Relaxed structures: Pm-3m RuAl(110) on R-3m B6As(10-11)

2 cells of RuAl(110) on 1 of B6As(10-11), with [1-1-1] along [1-10-1]; the film is strained by +3.0% and +2.9% in the plane and −1.9% along its normal. The learned potential PET-MAD placed the film on the substrate, for up to three pairs of terminations. DFT then relaxed up to 6 Å on each side of the interface, with the rest of the substrate held and the rest of the film rigid, and the same atoms of each slab alone.

The interface (12 Al, 8 As, 48 B and 12 Ru atoms), relaxed in r2SCAN+rVV10:
80
Lattice="5.3108 0 0 1.773 5.0061 0 0 0 44.8" pbc="T T F"
As 6.034 4.26 7.194
B 2.011 1.417 8.141
B 3.371 2.381 8.058
B 3.516 0.684 8.473
B 1.818 3.082 8.472
B 4.489 1.944 9.342
B 3.328 3.584 9.341
B 1.996 0.242 9.427
B 0.895 1.801 9.425
B 3.495 0.757 10.24
B 1.877 3.042 10.24
B 3.435 2.43 10.701
B 1.99 1.407 10.925
As 6.207 4.388 11.327
As 4.429 3.13 12.285
B 1.575 1.113 12.645
B 0.111 0.078 12.899
B 5.385 1.746 13.357
B 3.443 4.493 13.357
B 2.671 0.725 14.147
B 1.575 2.276 14.147
B 4.42 0.533 14.295
B 1.979 3.989 14.295
B 5.422 1.772 15.085
B 3.48 4.519 15.085
B 1.67 1.18 15.543
B 0.206 0.145 15.797
As 4.436 3.135 16.157
As 2.656 1.877 17.131
B 6.886 4.867 17.492
B 5.422 3.832 17.745
B 3.612 0.493 18.203
B 1.67 3.24 18.203
B 5.113 1.023 18.993
B 2.671 4.478 18.993
B 5.516 2.736 19.142
B 4.42 4.287 19.142
B 3.649 0.519 19.932
B 1.707 3.266 19.932
B 6.981 4.934 20.39
B 5.517 3.898 20.643
As 2.656 1.877 20.992
As 0.883 0.624 21.98
B 5.109 3.611 22.343
B 3.638 2.57 22.568
B 5.197 1.99 23.038
B 3.611 4.234 23.038
B 3.721 1.461 23.948
B 2.62 3.019 23.948
B 6.186 3.232 23.87
B 5.111 4.752 23.87
B 5.196 2.031 24.753
B 3.649 4.22 24.753
B 3.625 2.561 25.421
B 5.219 3.688 25.382
As 0.891 0.629 25.78
Ru 6.265 4.428 27.329
Ru 2.589 1.831 27.357
Al 5.19 2.049 27.509
Al 3.663 4.21 27.509
Al 3.55 0.621 29.428
Al 1.77 3.14 29.428
Ru 0.891 0.631 29.472
Ru 4.427 3.129 29.57
Ru 2.675 1.891 31.525
Ru 6.182 4.37 31.529
Al 5.336 1.846 31.568
Al 3.521 4.415 31.568
Ru 0.887 0.628 33.62
Al 3.542 0.627 33.6
Al 1.773 3.13 33.6
Ru 4.429 3.131 33.62
Ru 2.656 1.878 35.642
Ru 6.198 4.381 35.642
Al 5.311 1.877 35.678
Al 3.542 4.38 35.678
Ru 0.885 0.625 37.688
Al 3.538 0.625 37.667
Al 1.77 3.128 37.667
Ru 4.427 3.128 37.688

The strained slab of Pm-3m RuAl(110) alone (12 Al and 12 Ru atoms), relaxed in r2SCAN+rVV10:
24
Lattice="5.3108 0 0 1.773 5.0061 0 0 0 24" pbc="T T F"
Ru 2.658 1.877 6.862
Al 5.315 1.882 6.895
Al 3.541 4.381 6.895
Ru 6.198 4.385 6.862
Ru 0.885 0.628 8.928
Al 3.541 0.628 8.891
Al 1.772 3.131 8.889
Ru 4.427 3.131 8.928
Ru 2.657 1.881 10.961
Al 5.312 1.88 10.973
Al 3.543 4.384 10.973
Ru 6.199 4.383 10.961
Ru 0.886 0.629 13.037
Al 3.541 0.628 13.018
Al 1.772 3.131 13.018
Ru 4.428 3.132 13.037
Ru 2.656 1.879 15.06
Al 5.311 1.879 15.096
Al 3.542 4.382 15.096
Ru 6.198 4.382 15.06
Ru 0.885 0.626 17.106
Al 3.538 0.626 17.084
Al 1.769 3.129 17.084
Ru 4.427 3.129 17.106
